Relaxed structures from a DFT study of S substituting for Si at the metastable form of the coincidence interface of Si-terminated NiSi2(111) with N-terminated TiN(111)

They can include metastable forms and reference structures, such as a clean host or a free molecule. Learned potentials proposed many of the starting structures, and made any amorphous part.

A periodic cell (N48Ni36SSi71Ti36), relaxed in r2SCAN with the first 45 atoms held:
192
Lattice="9.52 3.2978 0 -7.616 6.5957 0 -0.0978 -0.2688 24.8727" pbc="T T T"
Ti 0.23 1.734 19.207
Ti 2.212 3.739 19.192
Ti -0.53 4.455 19.18
Ti 3.134 1.023 19.334
Ti -2.58 2.3 19.33
Ti -3.425 4.989 19.309
Ti -6.394 5.539 19.324
Ti 4.136 5.991 19.331
Ti 1.374 6.605 19.339
Ti 7.956 2.834 19.395
Ti 5.018 3.283 19.395
Ti -1.523 7.114 19.366
N 4.733 1.567 20.428
N 1.815 2.122 20.371
N -0.968 2.896 20.363
N 6.617 3.94 20.432
N 1.079 4.915 20.362
N 0.097 7.712 20.428
N 0.018 0.171 20.532
N 3.673 4.339 20.528
N -1.768 5.422 20.497
N -3.869 3.402 20.581
N -4.79 5.954 20.581
N 2.978 7.175 20.591
Si -5.063 4.414 21.464
Si 0.92 1.249 21.676
Si -1.271 4.122 21.666
Si 2.285 4.577 21.665
Si 6.45 4.294 22.107
Si 0.495 7.688 22.103
Si -3.096 7.839 22.106
Ni -3.22 3.271 22.644
Ni -4.995 6.576 22.648
Ni 2.54 6.683 22.647
Ni 0.652 3.313 22.863
Ni 8.339 3.252 22.881
Ni 4.474 3.402 22.885
Ni -1.339 6.583 22.905
Si -1.232 2.18 23.397
Si 2.574 2.246 23.407
Si 0.606 5.511 23.41
Si 6.363 2.216 23.459
Si -3.17 5.428 23.485
Si 4.391 5.565 23.486
Si 2.633 8.836 23.491
Si -3.099 3.574 0.078
Si -4.936 6.857 0.08
Si 2.656 6.925 0.081
Si 0.752 3.591 0.202
Si 4.525 3.638 0.219
Si 8.42 3.591 0.216
Si -1.185 6.84 0.233
Ni 2.665 2.441 0.932
Ni -1.194 2.505 0.924
Ni 6.46 2.495 0.929
Ni 0.779 5.821 0.939
Ni -3.088 5.743 0.992
Ni 4.53 5.832 0.99
Ni 2.7 9.084 0.994
Si 0.736 1.401 1.689
Si -1.143 4.692 1.691
Si 2.646 4.668 1.686
Si 6.442 4.704 1.7
Si -3.055 7.963 1.711
Si 0.764 8.003 1.714
Si -4.966 4.688 1.787
Si -1.17 2.501 3.252
Si 2.656 2.47 3.259
Si 6.458 2.501 3.271
Si -3.082 5.777 3.298
Si 0.754 5.808 3.264
Si 4.545 5.811 3.296
Si 2.668 9.082 3.3
Ni 0.729 1.401 4.013
Ni -1.148 4.704 4.015
Ni 2.642 4.664 4.005
Ni 6.458 4.705 4.031
Ni -4.969 4.691 4.144
Ni -3.051 7.979 4.052
Ni 0.745 8.006 4.055
Si -3.042 3.597 4.84
Si 0.736 3.585 4.814
Si 4.561 3.596 4.799
Si 8.357 3.607 4.832
Si -4.984 6.912 4.837
Si -1.148 6.891 4.835
Si 2.632 6.862 4.828
Si 0.725 1.393 6.381
Si -1.153 4.704 6.37
Si 2.635 4.663 6.357
Si 6.461 4.709 6.383
Si -3.054 8.001 6.396
Si 0.746 7.996 6.406
Si -4.982 4.694 6.461
Ni 0.716 3.581 7.107
Ni 4.57 3.608 7.085
Ni 8.344 3.612 7.138
Ni 2.623 6.822 7.12
Ni -4.993 6.929 7.142
Ni -3.028 3.609 7.15
Ni -1.143 6.889 7.15
Si 6.454 2.507 7.942
Si 2.664 2.592 7.948
Si -3.072 5.834 7.891
Si 4.567 5.78 7.914
Si 2.614 9.046 7.92
Si 0.706 5.734 8.003
Si -1.13 2.464 8.057
Si 0.676 3.551 9.538
Si -2.942 3.673 9.496
Si 2.511 6.64 9.52
Si -4.908 7.202 9.521
Si 8.364 3.555 9.611
Si 4.66 3.654 9.554
Si -1.191 6.913 9.58
Ni -3.132 5.979 10.125
Ni 0.757 1.324 10.242
Ni 6.489 2.466 10.174
Ni 2.73 2.801 10.22
Ni 4.681 5.81 10.173
Ni 2.546 8.816 10.164
Ni 0.555 5.687 10.276
Ni -1.287 2.54 10.405
S -4.873 4.717 10.582
Si 4.582 1.595 11.214
Si 6.526 4.433 11.341
Si -1.429 4.947 11.305
Si 0.531 7.83 11.258
Si 2.238 3.845 12.194
Si 0.244 1.701 12.28
Si -6.312 5.571 12.284
Si 4.219 6.062 12.29
N 4.707 1.642 12.987
N -1.829 5.37 12.992
N 0.145 7.73 13.008
N 0.135 0.093 13.134
N 1.793 2.305 13.107
N 6.636 3.945 13.072
N 3.694 4.512 13.074
N 1.088 4.868 13.134
N 3.015 7.221 13.051
N -0.867 2.654 13.24
N -3.924 3.241 13.249
N -4.896 6.058 13.212
Ti 6.352 2.166 14.14
Ti -0.271 6.044 14.109
Ti -3.175 6.568 14.095
Ti -2.243 3.788 14.187
Ti 3.544 2.711 14.327
Ti -1.351 1.062 14.353
Ti 0.601 3.359 14.425
Ti 5.408 4.877 14.381
Ti 2.507 5.558 14.435
Ti 1.548 8.271 14.364
Ti 1.642 0.62 14.481
Ti -5.026 4.433 14.468
N -1.566 7.138 15.422
N 3.249 1.089 15.55
N 5.087 3.253 15.548
N -0.651 4.437 15.514
N -3.439 4.957 15.527
N 0.302 1.661 15.609
N -2.557 2.191 15.564
N 7.908 2.742 15.553
N 2.253 3.857 15.579
N -6.352 5.526 15.622
N 4.121 6.048 15.626
N 1.251 6.638 15.552
Ti -1.904 5.509 16.716
Ti 0.008 0.006 16.839
Ti 4.773 1.635 16.782
Ti 1.934 2.209 16.813
Ti -0.964 2.745 16.792
Ti -3.82 3.292 16.825
Ti 6.644 3.832 16.83
Ti 3.822 4.415 16.833
Ti 0.96 4.994 16.784
Ti -4.715 6.054 16.815
Ti 0.028 7.712 16.791
Ti 2.865 7.191 16.856
N 1.583 0.55 18.036
N 3.535 2.7 18.048
N 0.636 3.316 17.963
N -2.22 3.891 18.011
N 2.565 5.506 18.035
N -0.287 6.1 18.029
N -1.326 1.117 18.053
N 6.353 2.198 18.109
N -5.064 4.415 18.078
N 5.393 4.933 18.085
N -3.13 6.6 18.06
N 1.574 8.275 18.086

A periodic cell (N48Ni36SSi71Ti36), relaxed in r2SCAN with the first 45 atoms held:
192
Lattice="9.52 3.2978 0 -7.616 6.5957 0 -0.0978 -0.2688 24.8727" pbc="T T T"
Ti 0.23 1.734 19.207
Ti 2.212 3.739 19.192
Ti -0.53 4.455 19.18
Ti 3.134 1.023 19.334
Ti -2.58 2.3 19.33
Ti -3.425 4.989 19.309
Ti -6.394 5.539 19.324
Ti 4.136 5.991 19.331
Ti 1.374 6.605 19.339
Ti 7.956 2.834 19.395
Ti 5.018 3.283 19.395
Ti -1.523 7.114 19.366
N 4.733 1.567 20.428
N 1.815 2.122 20.371
N -0.968 2.896 20.363
N 6.617 3.94 20.432
N 1.079 4.915 20.362
N 0.097 7.712 20.428
N 0.018 0.171 20.532
N 3.673 4.339 20.528
N -1.768 5.422 20.497
N -3.869 3.402 20.581
N -4.79 5.954 20.581
N 2.978 7.175 20.591
Si -5.063 4.414 21.464
Si 0.92 1.249 21.676
Si -1.271 4.122 21.666
Si 2.285 4.577 21.665
Si 6.45 4.294 22.107
Si 0.495 7.688 22.103
Si -3.096 7.839 22.106
Ni -3.22 3.271 22.644
Ni -4.995 6.576 22.648
Ni 2.54 6.683 22.647
Ni 0.652 3.313 22.863
Ni 8.339 3.252 22.881
Ni 4.474 3.402 22.885
Ni -1.339 6.583 22.905
Si -1.232 2.18 23.397
Si 2.574 2.246 23.407
Si 0.606 5.511 23.41
Si 6.363 2.216 23.459
Si -3.17 5.428 23.485
Si 4.391 5.565 23.486
Si 2.633 8.836 23.491
Si -3.093 3.564 0.068
Si -4.931 6.848 0.074
Si 2.662 6.909 0.072
Si 0.756 3.58 0.194
Si 4.533 3.615 0.21
Si 8.426 3.577 0.208
Si -1.171 6.828 0.226
Ni 2.668 2.432 0.917
Ni -1.191 2.491 0.906
Ni 6.47 2.481 0.92
Ni 0.79 5.805 0.934
Ni -3.077 5.733 0.968
Ni 4.539 5.803 0.961
Ni 2.706 9.067 0.972
Si 0.742 1.386 1.658
Si -4.954 4.661 1.734
Si -1.136 4.675 1.67
Si 2.657 4.655 1.677
Si 6.452 4.688 1.684
Si -3.051 7.951 1.68
Si 0.773 7.986 1.695
Si -1.16 2.477 3.227
Si 2.662 2.455 3.236
Si 6.475 2.474 3.254
Si -3.067 5.751 3.262
Si 0.769 5.777 3.252
Si 4.564 5.765 3.258
Si 2.681 9.047 3.266
Ni 0.738 1.373 3.961
Ni 2.664 4.642 3.999
Ni -1.139 4.677 3.986
Ni 6.477 4.676 4.012
Ni -3.049 7.961 4.001
Ni 0.765 7.974 4.028
Ni -4.947 4.635 4.05
Si -4.974 6.854 4.732
Si -3.027 3.565 4.814
Si 0.751 3.557 4.771
Si 4.581 3.568 4.778
Si 8.375 3.579 4.8
Si 2.66 6.838 4.796
Si -1.144 6.866 4.776
Si 0.731 1.368 6.319
Si -1.123 4.66 6.349
Si -3.059 7.966 6.332
Si -4.954 4.6 6.358
Si 2.659 4.629 6.367
Si 6.505 4.678 6.37
Si 0.75 7.944 6.369
Ni 0.753 3.541 7.033
Ni -4.995 6.796 6.982
Ni -3.014 3.563 7.118
Ni 4.606 3.563 7.058
Ni 8.375 3.574 7.098
Ni 2.651 6.81 7.084
Ni -1.154 6.868 7.059
Si 2.683 2.429 7.784
Si -3.056 5.797 7.833
Si 2.615 8.992 7.846
Si 6.499 2.475 7.91
Si 0.724 5.71 7.926
Si 4.571 5.735 7.889
Si -1.055 2.488 8.084
Si -5.17 6.9 9.286
Si 4.761 3.635 9.522
Si 8.416 3.707 9.53
Si -2.953 3.777 9.461
Si 2.599 6.748 9.485
Si -1.13 6.923 9.464
Ni 3.085 2.29 10.008
Ni 4.719 5.843 10.144
Ni -3.163 6.114 10.077
Ni 2.563 8.957 10.139
Ni 0.74 1.639 10.159
Ni 6.638 2.477 10.159
Ni 0.606 5.748 10.219
Ni -1.415 2.592 10.442
S 1.493 3.72 10.405
Si -4.886 4.759 10.545
Si 6.538 4.407 11.342
Si -1.497 5.049 11.299
Si 0.523 7.79 11.296
Si -2.794 8.147 11.268
Si 0.24 1.697 12.26
Si -6.296 5.556 12.308
Si 4.202 6.107 12.265
Si 2.107 3.92 12.387
N 4.76 1.647 13.023
N 3.638 4.531 12.999
N -1.837 5.403 13.013
N 0.136 7.722 13.041
N 0.147 0.094 13.1
N 1.794 2.325 13.094
N 6.631 3.943 13.075
N 2.991 7.226 13.082
N -0.865 2.655 13.229
N -3.94 3.249 13.248
N -4.878 6.051 13.234
N 1.031 4.915 13.266
Ti -3.184 6.574 14.139
Ti 6.363 2.183 14.183
Ti -2.255 3.804 14.18
Ti -0.298 6.065 14.165
Ti -1.359 1.075 14.35
Ti 3.561 2.698 14.326
Ti 5.41 4.888 14.375
Ti 1.545 8.275 14.375
Ti 1.641 0.621 14.482
Ti 0.563 3.341 14.488
Ti -5.028 4.435 14.486
Ti 2.516 5.583 14.492
N -0.666 4.44 15.538
N -3.439 4.959 15.54
N -1.568 7.15 15.464
N 3.247 1.097 15.559
N 0.3 1.655 15.614
N -2.562 2.194 15.561
N 7.911 2.751 15.565
N 5.084 3.265 15.553
N 2.255 3.856 15.591
N -6.351 5.532 15.63
N 4.125 6.049 15.636
N 1.247 6.647 15.579
Ti -1.904 5.506 16.737
Ti 0.004 0.018 16.837
Ti 4.774 1.64 16.789
Ti 1.939 2.211 16.817
Ti -0.974 2.743 16.8
Ti -3.826 3.291 16.825
Ti 6.641 3.833 16.833
Ti 3.823 4.416 16.84
Ti 0.96 4.996 16.804
Ti -4.713 6.063 16.818
Ti 0.033 7.72 16.815
Ti 2.869 7.198 16.866
N 1.584 0.552 18.039
N 0.632 3.314 17.967
N -2.222 3.891 18.018
N 2.567 5.508 18.04
N -0.287 6.105 18.04
N -1.33 1.117 18.059
N 6.353 2.202 18.116
N 3.534 2.702 18.053
N -5.06 4.42 18.083
N 5.392 4.934 18.089
N -3.131 6.603 18.067
N 1.576 8.281 18.093

A periodic cell (N48Ni36SSi71Ti36), relaxed in r2SCAN with the first 45 atoms held:
192
Lattice="9.52 3.2978 0 -7.616 6.5957 0 -0.0978 -0.2688 24.8727" pbc="T T T"
Ti 0.23 1.734 19.207
Ti 2.212 3.739 19.192
Ti -0.53 4.455 19.18
Ti 3.134 1.023 19.334
Ti -2.58 2.3 19.33
Ti -3.425 4.989 19.309
Ti -6.394 5.539 19.324
Ti 4.136 5.991 19.331
Ti 1.374 6.605 19.339
Ti 7.956 2.834 19.395
Ti 5.018 3.283 19.395
Ti -1.523 7.114 19.366
N 4.733 1.567 20.428
N 1.815 2.122 20.371
N -0.968 2.896 20.363
N 6.617 3.94 20.432
N 1.079 4.915 20.362
N 0.097 7.712 20.428
N 0.018 0.171 20.532
N 3.673 4.339 20.528
N -1.768 5.422 20.497
N -3.869 3.402 20.581
N -4.79 5.954 20.581
N 2.978 7.175 20.591
Si -5.063 4.414 21.464
Si 0.92 1.249 21.676
Si -1.271 4.122 21.666
Si 2.285 4.577 21.665
Si 6.45 4.294 22.107
Si 0.495 7.688 22.103
Si -3.096 7.839 22.106
Ni -3.22 3.271 22.644
Ni -4.995 6.576 22.648
Ni 2.54 6.683 22.647
Ni 0.652 3.313 22.863
Ni 8.339 3.252 22.881
Ni 4.474 3.402 22.885
Ni -1.339 6.583 22.905
Si -1.232 2.18 23.397
Si 2.574 2.246 23.407
Si 0.606 5.511 23.41
Si 6.363 2.216 23.459
Si -3.17 5.428 23.485
Si 4.391 5.565 23.486
Si 2.633 8.836 23.491
Si -3.112 3.57 0.073
Si -4.948 6.853 0.077
Si 2.644 6.918 0.077
Si 0.742 3.588 0.199
Si 4.514 3.626 0.216
Si 8.408 3.584 0.211
Si -1.198 6.831 0.23
Ni 2.652 2.435 0.932
Ni -1.208 2.502 0.906
Ni 6.451 2.483 0.919
Ni 0.764 5.816 0.938
Ni -3.106 5.735 0.981
Ni 4.513 5.82 0.977
Ni 2.685 9.077 0.985
Si 0.717 1.395 1.675
Si -1.161 4.685 1.679
Si 2.63 4.663 1.681
Si 6.43 4.693 1.674
Si -3.067 7.953 1.698
Si 0.753 7.996 1.711
Si -4.984 4.676 1.77
Si -1.195 2.494 3.232
Si 2.633 2.454 3.255
Si 6.446 2.481 3.257
Si -3.113 5.764 3.286
Si 0.728 5.798 3.263
Si 4.519 5.791 3.278
Si 2.646 9.07 3.289
Ni 0.695 1.392 3.99
Ni -1.182 4.695 3.997
Ni 2.615 4.651 3.998
Ni 6.438 4.684 3.985
Ni -3.067 7.962 4.029
Ni -4.999 4.665 4.113
Ni 0.732 7.993 4.053
Si -3.074 3.57 4.81
Si 0.701 3.574 4.792
Si 4.539 3.578 4.76
Si 8.33 3.595 4.823
Si 2.612 6.845 4.834
Si -5.012 6.893 4.796
Si -1.166 6.88 4.826
Si 2.596 4.625 6.349
Si -1.207 4.695 6.348
Si 6.442 4.683 6.326
Si 0.693 1.379 6.371
Si -5.023 4.68 6.439
Si -3.092 7.973 6.388
Si 0.737 7.982 6.414
Ni 4.55 3.595 7.021
Ni -5.023 6.912 7.045
Ni -3.063 3.561 7.108
Ni 0.657 3.58 7.072
Ni 8.306 3.595 7.134
Ni 2.596 6.798 7.122
Ni -1.162 6.867 7.134
Si -3.133 5.791 7.831
Si 2.618 2.526 7.933
Si 6.423 2.469 7.913
Si 4.549 5.754 7.894
Si -1.187 2.454 8.008
Si 0.676 5.717 7.992
Si 2.637 9.07 7.969
Si 4.653 3.616 9.389
Si 0.642 3.523 9.457
Si -2.994 3.576 9.51
Si 2.558 6.577 9.48
Si 8.324 3.565 9.586
Si -1.236 6.823 9.559
Ni -3.22 5.776 10.038
Ni 0.883 1.252 10.209
Ni 6.43 2.394 10.163
Ni 2.705 2.964 10.202
Ni 4.659 5.701 10.176
Ni 2.355 8.72 10.185
Ni 0.583 5.661 10.277
Ni -1.236 2.476 10.35
Si -5.07 4.617 10.399
S -4.653 7.327 10.626
Si 6.518 4.41 11.311
Si -1.466 4.915 11.28
Si 0.459 7.793 11.288
Si 4.629 1.896 11.376
Si 0.26 1.698 12.249
Si 2.238 3.887 12.215
Si -6.274 5.528 12.285
Si 4.242 6.101 12.291
N -1.84 5.386 12.97
N 0.121 7.734 13.033
N 0.172 0.083 13.09
N 4.722 1.687 13.079
N 1.799 2.32 13.097
N 6.642 3.945 13.063
N 3.705 4.537 13.082
N 1.084 4.888 13.147
N 3.012 7.209 13.099
N -0.853 2.652 13.215
N -3.909 3.255 13.255
N -4.869 6.023 13.251
Ti -0.275 6.047 14.11
Ti -3.167 6.559 14.128
Ti 6.372 2.185 14.193
Ti -2.231 3.792 14.179
Ti -1.341 1.07 14.341
Ti 3.527 2.736 14.367
Ti 0.602 3.357 14.419
Ti 5.418 4.882 14.375
Ti 2.513 5.57 14.446
Ti 1.561 8.271 14.365
Ti 1.652 0.617 14.473
Ti -5.021 4.425 14.502
N -1.56 7.142 15.443
N -0.65 4.438 15.512
N -3.429 4.959 15.539
N 3.25 1.092 15.562
N 0.308 1.66 15.601
N -2.547 2.192 15.559
N 7.919 2.75 15.557
N 5.09 3.265 15.564
N 2.249 3.862 15.586
N -6.348 5.529 15.629
N 4.126 6.045 15.638
N 1.251 6.643 15.559
Ti -1.896 5.509 16.725
Ti 0.005 0.006 16.833
Ti 4.774 1.638 16.794
Ti 1.932 2.209 16.814
Ti -0.958 2.747 16.788
Ti -3.81 3.293 16.83
Ti 6.649 3.837 16.834
Ti 3.826 4.421 16.839
Ti 0.962 4.99 16.782
Ti -4.717 6.06 16.823
Ti 0.029 7.716 16.797
Ti 2.869 7.194 16.865
N 1.583 0.551 18.037
N 0.635 3.318 17.965
N -2.214 3.89 18.013
N 2.565 5.507 18.039
N -0.283 6.102 18.032
N -1.323 1.119 18.053
N 6.355 2.201 18.112
N 3.532 2.701 18.051
N -5.06 4.415 18.081
N 5.395 4.934 18.088
N -3.127 6.601 18.064
N 1.575 8.278 18.089

A periodic cell (N48Ni36SSi71Ti36), relaxed in r2SCAN with the first 45 atoms held:
192
Lattice="9.52 3.2978 0 -7.616 6.5957 0 -0.0978 -0.2688 24.8727" pbc="T T T"
Ti 0.23 1.734 19.207
Ti 2.212 3.739 19.192
Ti -0.53 4.455 19.18
Ti 3.134 1.023 19.334
Ti -2.58 2.3 19.33
Ti -3.425 4.989 19.309
Ti -6.394 5.539 19.324
Ti 4.136 5.991 19.331
Ti 1.374 6.605 19.339
Ti 7.956 2.834 19.395
Ti 5.018 3.283 19.395
Ti -1.523 7.114 19.366
N 4.733 1.567 20.428
N 1.815 2.122 20.371
N -0.968 2.896 20.363
N 6.617 3.94 20.432
N 1.079 4.915 20.362
N 0.097 7.712 20.428
N 0.018 0.171 20.532
N 3.673 4.339 20.528
N -1.768 5.422 20.497
N -3.869 3.402 20.581
N -4.79 5.954 20.581
N 2.978 7.175 20.591
Si -5.063 4.414 21.464
Si 0.92 1.249 21.676
Si -1.271 4.122 21.666
Si 2.285 4.577 21.665
Si 6.45 4.294 22.107
Si 0.495 7.688 22.103
Si -3.096 7.839 22.106
Ni -3.22 3.271 22.644
Ni -4.995 6.576 22.648
Ni 2.54 6.683 22.647
Ni 0.652 3.313 22.863
Ni 8.339 3.252 22.881
Ni 4.474 3.402 22.885
Ni -1.339 6.583 22.905
Si -1.232 2.18 23.397
Si 2.574 2.246 23.407
Si 0.606 5.511 23.41
Si 6.363 2.216 23.459
Si -3.17 5.428 23.485
Si 4.391 5.565 23.486
Si 2.633 8.836 23.491
Si -3.104 3.579 0.075
Si -4.94 6.864 0.076
Si 2.653 6.932 0.077
Si 0.742 3.601 0.197
Si 4.516 3.644 0.216
Si 8.414 3.6 0.212
Si -1.188 6.849 0.229
Ni 2.651 2.45 0.921
Ni -1.2 2.512 0.92
Ni 6.451 2.505 0.92
Ni 0.774 5.831 0.934
Ni -3.089 5.749 0.98
Ni 4.521 5.838 0.986
Ni 2.694 9.094 0.986
Si 0.728 1.409 1.686
Si -1.146 4.7 1.682
Si 2.637 4.676 1.681
Si 6.436 4.713 1.689
Si -3.067 7.973 1.688
Si 0.756 8.015 1.7
Si -4.972 4.701 1.77
Si -1.18 2.513 3.247
Si 2.633 2.485 3.246
Si 6.442 2.518 3.255
Si -3.084 5.791 3.282
Si 0.748 5.827 3.256
Si 4.531 5.827 3.288
Si 2.659 9.096 3.288
Ni 0.714 1.41 4.01
Ni -1.147 4.717 4.002
Ni 2.626 4.677 4
Ni 6.444 4.72 4.013
Ni -3.078 7.996 4.011
Ni 0.729 8.028 4.031
Ni -4.972 4.713 4.114
Si -3.049 3.615 4.817
Si 0.727 3.595 4.814
Si 4.546 3.61 4.771
Si 8.34 3.622 4.829
Si -4.996 6.925 4.826
Si -1.168 6.912 4.787
Si 2.624 6.885 4.795
Si -3.08 8.025 6.347
Si 0.712 1.405 6.383
Si -4.993 4.724 6.438
Si -1.139 4.74 6.358
Si 2.618 4.701 6.372
Si 6.451 4.74 6.361
Si 0.749 8.018 6.394
Ni 4.571 3.625 7.044
Ni 2.626 6.869 7.046
Ni -3.018 3.638 7.108
Ni 0.708 3.596 7.114
Ni 8.335 3.637 7.133
Ni -1.184 6.926 7.07
Ni -4.993 6.96 7.125
Si 6.463 2.506 7.906
Si 2.664 2.581 7.896
Si 0.703 5.83 7.948
Si 4.563 5.83 7.892
Si -3.081 5.852 7.854
Si -1.188 2.484 8.029
Si 2.64 9.04 7.959
Si 4.685 3.596 9.416
Si 0.516 3.61 9.481
Si -3.04 3.739 9.476
Si -1.304 6.924 9.498
Si 8.283 3.632 9.61
Si -5.065 7.169 9.557
Ni -3.272 5.966 10.087
Ni 0.661 1.466 10.223
Ni 6.445 2.453 10.153
Ni 2.696 2.868 10.175
Ni 0.427 5.766 10.223
Ni 4.719 5.759 10.183
Ni 2.429 8.911 10.21
Si -5.112 4.686 10.318
Ni -1.412 2.6 10.39
S 2.53 5.135 10.425
Si 4.532 1.569 11.2
Si 6.48 4.409 11.345
Si -1.547 4.997 11.285
Si 0.465 7.863 11.267
Si 0.258 1.717 12.285
Si 2.251 3.886 12.27
Si -6.323 5.544 12.291
Si 4.246 6.089 12.297
N 4.697 1.634 12.982
N -1.84 5.384 12.997
N 0.12 7.732 13.02
N 0.142 0.093 13.124
N 1.804 2.315 13.115
N 6.634 3.939 13.077
N 3.723 4.512 13.098
N 3.016 7.203 13.075
N -0.863 2.653 13.239
N 1.08 4.851 13.174
N -4.891 6.032 13.206
N -3.912 3.253 13.265
Ti 6.339 2.164 14.143
Ti -0.271 6.043 14.113
Ti -3.175 6.564 14.107
Ti -2.235 3.79 14.184
Ti -1.353 1.057 14.345
Ti 3.554 2.699 14.339
Ti 5.41 4.88 14.392
Ti 1.543 8.27 14.366
Ti 1.646 0.607 14.474
Ti 0.599 3.34 14.458
Ti -5.024 4.434 14.485
Ti 2.513 5.562 14.457
N -1.565 7.137 15.429
N -0.651 4.437 15.52
N -3.434 4.955 15.535
N 3.248 1.085 15.555
N 0.307 1.649 15.612
N -2.55 2.19 15.567
N 7.907 2.74 15.554
N 5.09 3.253 15.554
N 2.257 3.852 15.591
N -6.354 5.524 15.625
N 4.124 6.045 15.636
N 1.248 6.636 15.557
Ti -1.902 5.506 16.722
Ti 0.012 0.007 16.837
Ti 4.775 1.633 16.789
Ti 1.937 2.204 16.82
Ti -0.964 2.743 16.793
Ti -3.818 3.29 16.831
Ti 6.647 3.828 16.834
Ti 3.824 4.41 16.839
Ti 0.96 4.994 16.79
Ti -4.715 6.055 16.819
Ti 0.029 7.71 16.793
Ti 2.867 7.187 16.858
N 1.584 0.548 18.039
N 0.637 3.314 17.965
N -2.218 3.889 18.014
N 2.566 5.505 18.038
N -0.285 6.101 18.032
N -1.325 1.115 18.055
N 6.355 2.197 18.112
N 3.536 2.698 18.052
N -5.063 4.415 18.081
N 5.394 4.931 18.087
N -3.129 6.598 18.063
N 1.574 8.276 18.087
